Relaxed structures: amorphous Hf78Zr12Ta10 oxide

A learned potential made each cell by melting and quenching, and DFT then relaxed it at 0 K.

A cell of the glass, with its volume free (Hf26O70Ta4Zr4), relaxed in r2SCAN+rVV10:
104
Lattice="11.0504 0 0 0 11.0504 0 0 0 11.0504" pbc="T T T"
O 4.481 2.029 0.002
O 8.208 0.764 0.143
O 3.072 6.418 0.065
O 9.775 7.532 0.054
Hf 2.928 8.493 0.292
O 5.783 10.665 0.408
Hf 0.556 3.278 0.548
Hf 5.05 3.966 0.479
O 0.868 5.235 0.467
O 6.823 2.868 0.584
O 7.35 8.089 0.928
O 2.703 10.374 0.916
Hf 2.979 1.254 1.089
O 3.136 3.813 1.165
O 4.82 8.461 1.252
Hf 8.632 2.255 1.425
Ta 9.141 7.569 1.812
Hf 2.371 5.622 1.92
O 1.286 1.94 2.034
O 10.107 3.568 2.073
Hf 5.814 6.838 2.06
O 2.017 7.76 2.14
O 6.1 4.629 2.184
Hf 5.456 10.168 2.436
O 7.335 10.57 2.519
O 4.358 0.878 2.603
O 10.329 6.339 2.605
O 9.65 0.91 2.66
O 4.104 6.119 2.661
O 7.766 6.566 2.75
O 9.658 9 2.872
O 7.55 2.323 3.179
O 1.429 4.576 3.429
Zr 0.42 1.028 3.597
O 6.041 8.19 3.71
Ta 6.528 3.878 3.843
Hf 10.287 4.678 3.757
O 0.951 10.102 3.8
Hf 2.287 8.564 3.932
O 3.861 9.789 3.87
Hf 8.11 0.383 4.08
O 5.002 2.909 4.173
O 8.375 4.692 4.398
O 2.322 1.767 4.544
O 10.753 2.734 4.629
O 5.984 10.988 4.623
Hf 4.249 1.106 4.695
O 6.024 5.43 4.846
Hf 7.502 6.755 4.769
Hf 10.251 9.192 4.76
O 10.18 0.222 5.137
O 3.593 7.535 5.142
Hf 1.709 3.595 5.285
O 0.804 8.042 5.321
O 8.315 9.616 5.267
O 9.414 7.182 5.358
Hf 5.137 9.067 5.477
O 0.256 5.082 5.624
O 7.942 1.742 5.705
O 3.266 4.536 6.151
O 6.668 7.792 6.255
O 3.857 10.731 6.261
Hf 9.923 1.915 6.474
O 5.211 2.123 6.527
Hf 10.995 6.707 6.694
O 0.962 2.398 6.779
Hf 3.651 6.521 6.93
O 9.387 3.718 7.12
O 6.181 10.092 7.092
Hf 6.746 0.987 7.169
O 8.734 0.022 7.449
O 4.237 8.43 7.365
Zr 7.909 9.033 7.367
O 5.56 5.593 7.523
O 1.778 6.832 7.54
O 9.928 8.383 7.638
Zr 4.472 3.659 7.696
Ta 3.97 10.231 8.158
O 10.386 1.749 8.519
O 3.195 2.5 8.458
O 2.262 10.849 8.523
Hf 1.467 1.704 8.682
O 3.378 5.295 8.685
O 10.705 6.03 8.711
O 5.178 0.493 8.826
O 7.468 1.79 8.845
O 6.864 7.579 8.945
Hf 9.886 4.054 8.953
Ta 6.461 5.717 9.224
O 8.149 5.041 9.343
O 0.874 3.828 9.412
O 7.738 9.865 9.413
Hf 9.135 0.41 9.455
O 5.555 3.895 9.496
Hf 1.726 5.817 9.618
Hf 10.629 8.343 9.564
O 4.249 9.061 9.806
O 10.599 10.236 9.917
O 1.443 7.96 9.983
Hf 6.271 1.287 10.461
Zr 6.28 8.901 10.509
O 1.563 1.704 10.677
O 9.771 2.926 10.751
O 5.795 5.985 11.038

A cell of the glass, with its volume free (Hf26O65Ta2Zr4), relaxed in r2SCAN+rVV10:
97
Lattice="10.608 0 0 0 10.608 0 0 0 10.608" pbc="T T T"
Hf 7.077 3.452 0.023
O 2.82 4.732 0.111
O 7.05 5.446 0.138
O 2.816 10.549 0.113
Zr 1.874 2.953 0.246
O 0.063 9.646 0.164
O 9.07 3.576 0.367
Hf 4.688 0.682 0.601
O 1.507 7.474 0.691
O 8.603 7.731 0.731
Hf 7.015 8.951 1.006
O 5.982 2.151 1.11
Hf 9.636 0.51 1.206
O 3.507 2.287 1.25
Zr 1.711 9.367 1.327
Hf 10.241 6.907 1.622
O 4.799 5.183 1.846
O 0.676 3.433 1.871
O 5.656 10.216 2.142
O 7.086 4.022 2.272
O 8.336 9.896 2.3
O 8.566 1.802 2.383
Hf 9.158 3.728 2.408
O 0.633 0.159 2.453
O 6.281 7.647 2.481
Hf 4.948 3.315 2.56
O 3.18 8.569 2.62
O 8.943 5.783 2.71
O 1.18 5.814 2.866
O 0.509 8.273 2.918
Hf 6.922 5.861 3.373
O 3.133 2.948 3.603
Hf 7.509 0.635 3.741
Hf 1.445 3.998 3.744
Hf 4.937 8.967 3.692
O 5.908 2.022 3.92
Hf 2.267 7.201 3.901
O 10.201 3.296 4.124
O 5.413 4.655 4.265
Hf 0.235 9.738 4.332
O 3.915 10.531 4.39
O 9.353 0.375 4.541
O 4.246 7.194 4.58
O 6.671 9.613 4.721
O 7.832 4.338 4.823
O 2.344 5.46 5.143
O 7.438 6.865 5.099
O 1.18 0.671 5.206
Hf 3.069 1.511 5.162
O 1.547 8.381 5.334
O 7.945 1.903 5.449
Ta 6.409 3.072 5.554
Hf 10.109 1.961 5.731
O 1.465 3.075 5.745
O 9.599 8.729 5.715
O 4.356 3.123 5.883
Hf 4.357 5.429 5.947
Hf 7.627 8.644 6.276
O 10.273 6.112 6.35
Hf 8.305 5.396 6.53
O 6.222 4.622 6.78
O 9.758 3.707 6.862
Zr 1.16 4.71 6.985
Hf 0.402 7.938 7.034
O 3.409 1.093 7.061
O 6.088 1.924 7.183
O 4.819 6.908 7.227
O 3.24 4.589 7.533
O 6.027 9.375 7.491
O 8.28 10.243 7.546
O 7.691 7.077 7.615
O 10.211 1.425 7.736
O 1.637 6.628 7.907
O 0.992 9.789 7.896
Hf 4.324 2.86 8.012
O 3.519 9.244 8.428
Hf 2.511 0.272 8.609
Hf 6.708 0.478 8.597
O 8.502 4.845 8.605
Ta 4.981 8.146 8.574
O 9.737 8.149 8.62
Hf 9.663 3.07 8.923
Zr 9.824 10.232 8.876
O 0.808 4.221 9.007
O 2.585 2.285 9.084
O 7.783 2.188 9.175
O 4.876 1.265 9.29
O 5.297 3.967 9.546
Hf 8.357 6.627 9.55
Hf 1.722 6.127 9.839
O 3.723 7.012 9.771
O 6.287 7.486 9.937
O 5.773 9.835 10.162
O 0.052 1.614 10.275
O 8.227 10.466 10.294
O 10.275 6.041 10.427
Hf 4.987 5.676 10.57

A cell of the glass, with its volume free (Hf25O68Ta4Zr4), relaxed in r2SCAN+rVV10:
101
Lattice="10.6561 0 0 0 10.6561 0 0 0 10.6561" pbc="T T T"
O 3.888 7.226 0.146
O 3.619 3.923 0.186
O 8.026 5.848 0.274
O 6.085 2.696 0.437
O 1.44 6.642 0.5
O 6.338 8.02 0.543
O 1.631 0.555 0.574
Hf 1.723 4.485 0.557
Hf 0.396 9.522 0.638
Hf 9.951 6.474 0.756
O 4.42 10.478 0.955
Hf 0.219 1.944 1.26
O 7.322 0.425 1.369
O 10.524 4.672 1.607
O 9.948 0.171 1.705
Hf 5.961 9.635 1.716
Hf 6.894 6.409 1.811
O 10.311 8.162 1.935
O 1.781 2.922 2.078
Hf 3.218 7.143 2.214
O 2.096 9.037 2.19
O 5.078 5.76 2.42
O 2.431 5.339 2.474
O 7.343 4.505 2.609
O 8.84 6.377 2.631
O 9.4 2.541 2.667
O 7.244 8.234 2.861
Hf 8.209 1.009 3.05
O 4.77 8.331 2.997
Hf 9.362 4.474 3.326
O 4.253 2.667 3.542
Hf 9.293 8.206 3.649
O 6.656 2.181 3.666
Zr 5.722 4.148 3.715
Hf 2.453 3.799 3.815
O 6.194 10.378 3.787
O 1.012 0.692 4.009
Ta 2.061 9.744 4.021
O 3.691 0.091 4.096
O 2.591 7.56 4.225
O 8.855 10.225 4.246
O 0.414 3.775 4.322
O 0.336 8.829 4.439
Ta 5.141 1.238 4.636
Ta 5.955 8.331 4.574
O 3.884 4.92 4.85
O 9.941 6.584 4.853
O 8.248 4.424 5.119
O 5.999 6.422 5.066
O 7.811 8.159 5.255
O 9.004 1.95 5.411
Hf 0.437 2.035 5.377
O 2.45 2.493 5.492
Hf 1.176 7.291 5.625
O 5.75 3.423 5.726
Hf 8.128 6.259 5.937
O 5.14 9.11 6.029
O 6.705 1.038 6.117
O 2.029 9.372 6.067
O 1.447 5.425 6.211
Hf 8.676 10.635 6.249
O 4.318 1.014 6.468
Zr 4.793 5.23 6.587
Hf 7.604 2.955 6.653
O -0.001 0.634 6.824
O 6.876 5.163 7.204
O 9.698 9.057 7.26
O 7.298 9.546 7.27
Hf 3.003 2.212 7.434
O 0.963 2.955 7.416
O 9.334 6.146 7.453
Hf 5.57 10.438 7.614
O 1.226 7.523 7.733
Hf 0.368 4.934 7.839
Zr 0.963 9.638 7.813
O 9.257 3.657 7.911
O 4.106 3.828 7.934
O 8.442 1.243 8.013
O 4.13 6.667 8.021
O 2.011 0.745 8.434
Hf 10.35 1.845 8.717
O 6.819 3.084 8.683
O 7.385 7.331 8.761
Hf 8.494 9.067 8.914
O 4.488 9.278 8.893
Hf 8.075 5.266 8.98
O 4.437 1.498 9.09
O 1.931 5.138 9.133
Hf 2.436 7.049 9.322
O 10.247 10.494 9.425
Hf 5.452 7.429 9.459
O 6.905 10.297 9.542
O 5.842 5.346 9.743
O 10.069 5.4 9.658
O 1.902 9.073 9.737
Ta 5.078 3.569 9.787
Hf 3.241 0.049 10.09
Zr 7.406 1.523 10.09
O 0.863 2.893 10.169
O 9.768 8.167 10.192
O 9.222 2.13 10.497

A cell of the glass, with its volume free (Hf26O68Ta4Zr3), relaxed in r2SCAN+rVV10:
101
Lattice="10.7545 0 0 0 10.7545 0 0 0 10.7545" pbc="T T T"
O 6.093 4.52 0.104
Hf 0.429 0.074 0.248
O 5.273 8.613 0.197
O 4.248 1.678 0.25
Hf 6.169 2.398 0.336
O 1.365 5.772 0.31
Ta 0.012 7.296 0.402
Ta 0.079 4.114 0.645
O 3.85 6.001 0.833
O 1.837 3.182 0.895
Hf 7.998 10.515 1.001
O 9.764 5.638 1.139
O 6.725 6.96 1.54
O 9.445 8.007 1.58
O 10.223 2.676 1.719
O 3.871 9.998 1.701
O 7.643 1.65 1.76
O 9.887 10.395 1.798
Hf 5.481 5.157 1.926
O 1.268 7.75 1.905
O 5.617 3.084 2.206
Hf 5.43 8.602 2.213
O 1.397 0.312 2.27
O 7.634 4.719 2.366
Hf 2.429 5.971 2.392
O 7.093 9.587 2.457
O 0.925 4.576 2.742
Hf 8.459 6.518 2.683
O 3.636 4.448 2.825
Hf 1.199 2.576 2.857
O 4.423 7.049 3.088
Hf 0.075 9.026 3.067
O 3.136 1.846 3.223
Ta 3.052 10.643 3.323
Hf 7.412 2.93 3.371
O 4.605 9.595 3.914
O 9.951 7.446 3.961
O 2.028 9.136 3.969
Hf 4.385 3.183 4.168
O 5.836 4.637 4.157
O 7.501 7.168 4.342
O 5.956 1.876 4.41
O 2.344 6.363 4.437
O 0.393 2.107 4.65
O 8.39 4.323 4.79
O 8.399 1.717 4.935
Hf 3.696 7.917 4.866
O 10.288 9.829 4.893
O 2.597 0.536 5.317
Hf 6.768 5.716 5.604
O 3.226 3.753 5.705
Hf 9.095 8.106 5.745
Hf 9.679 3.162 5.785
Hf 0.594 0.376 5.937
Hf 6.954 0.748 5.937
O 5.191 6.982 5.983
O 7.624 9.637 6.135
Hf 1.998 5.613 6.327
O 4.334 9.379 6.275
O 0.249 4.526 6.416
O 0.049 7.136 6.593
O 2.613 7.635 6.63
O 5.052 1.359 6.689
O 8.369 6.443 6.737
Ta 3.566 0.196 7.048
O 6.09 4.376 7.016
O 10.361 1.624 7.117
O 1.634 10.133 7.383
Zr 4.236 3.465 7.612
O 8.76 3.737 7.613
O 3.62 5.461 7.553
O 9.755 9.177 7.594
O 7.802 0.989 7.769
Hf 4.555 7.909 7.817
O 2.883 1.792 8.017
Hf 9.92 5.61 7.969
Zr 1.03 8.193 8.098
O 1.32 5.946 8.312
O 6.507 8.47 8.352
Hf 8.093 9.816 8.453
O 4.274 10.002 8.587
Hf 9.461 2.114 8.923
Zr 7.011 4.268 8.88
O 5.556 2.827 9.023
O 2.882 7.867 9.14
O 5.159 6.442 9.188
O 8.021 5.95 9.324
O 10.241 7.088 9.341
O 3.207 3.914 9.398
O 10.34 4.115 9.564
Hf 3.11 5.897 9.656
O 9.268 0.288 9.932
O 0.487 1.807 9.922
Hf 2.54 2.161 10.043
O 7.959 2.829 10.025
Hf 6.753 7.333 10.123
O 8.011 8.912 10.329
O 0.556 8.984 10.305
O 2.37 0.129 10.394
O 6.382 0.358 10.548
Hf 4.407 10.419 10.534

A cell of the glass, with its volume free (Hf26O67Ta2Zr5), relaxed in r2SCAN+rVV10:
100
Lattice="10.6529 0 0 0 10.6529 0 0 0 10.6529" pbc="T T T"
O 0.379 6.596 0.34
Hf 4.339 1.348 0.425
O 9.948 2.075 0.548
O 2.927 8.348 0.504
O 1.731 2.745 0.558
O 6.019 7.317 0.577
O 5.342 10.155 0.618
O 8.323 6.054 0.907
O 4.633 3.444 1.007
O 7.838 3.192 1.056
O 2.611 5.517 1.309
O 8.364 10.604 1.294
O 10.514 4.427 1.39
O 0.684 0.316 1.674
O 5.993 1.539 1.958
Hf 2.38 9.803 1.966
O 3.443 0.924 2.201
Hf 10.066 6.472 2.177
Hf 0.395 2.545 2.258
Hf 6.451 3.427 2.416
Hf 6.95 6.847 2.525
O 8.703 8.03 2.544
O 0.615 8.361 2.541
Zr 6.553 10.397 2.477
Hf 3.653 4.625 2.647
O 5.611 5.314 2.571
O 5.839 8.553 2.626
Hf 9.716 9.833 2.614
O 2.196 3.181 3.223
O 3.138 8.214 3.18
O 8.362 5.493 3.277
O 10.39 0.772 3.836
O 0.3 5.874 3.932
O 8.095 10.413 3.867
O 7.539 2.837 4.023
O 4.875 3.126 3.967
O 5.068 10.553 4.028
O 10.246 3.289 4.071
O 2.324 10.484 4.062
Hf 3.571 1.477 4.173
O 2.882 5.533 4.253
Hf 4.758 8.588 4.348
Hf 1.628 7.442 4.444
O 6.373 7.27 4.561
Hf 8.739 1.427 4.923
Hf 8.866 4.655 5.038
Hf 1.452 4.212 5.058
O 0.435 8.865 5.23
Hf 0.933 0.087 5.488
O 1.908 2.068 5.461
O 6.872 4.901 5.634
O 3.176 8.034 5.706
Zr 6.148 2.963 5.846
O 7.033 1.019 6.097
O 4.445 1.578 6.108
O 8.94 6.287 6.249
O 8.419 3.017 6.332
O 1.432 6.207 6.277
O 5.416 8.973 6.296
O 9.982 0.924 6.478
O 10.587 4.17 6.513
Zr 6.802 6.855 6.451
O 2.807 4.02 6.724
O 4.986 6.222 6.95
O 2.275 0.021 7.087
O 8.075 8.886 7.149
Hf 3.595 9.225 7.254
Hf 2.953 2.116 7.423
Zr 6.602 10.228 7.416
Hf 3.163 5.852 7.503
O 5.585 3.504 7.684
Hf 10.428 5.959 7.67
Hf 9.875 2.59 7.825
O 0.022 7.935 8.173
O 1.173 2.063 8.418
O 3.188 7.883 8.636
O 4.834 10.06 8.601
O 6.197 7.717 8.695
Hf 9.365 9.448 8.71
O 8.684 5.87 8.864
O 1.554 6 8.866
O 9.739 0.819 9.086
O 8.36 2.948 9.096
O 7.534 10.532 9.14
O 3.771 2.229 9.247
O 10.56 4.218 9.184
O 3.646 4.838 9.327
Ta 5.259 3.732 9.516
Hf 1.379 7.87 9.846
Ta 7.405 6.905 9.907
O 6.094 2.014 10.036
O 6.613 4.962 9.964
O 0.435 9.614 10.01
O 8.6 8.326 10.123
Hf 0.884 1.017 10.224
Zr 4.737 8.608 10.203
Hf 8.053 1.384 10.436
Hf 8.954 4.347 10.487
Hf 1.577 4.688 10.531
O 2.716 0.15 10.612
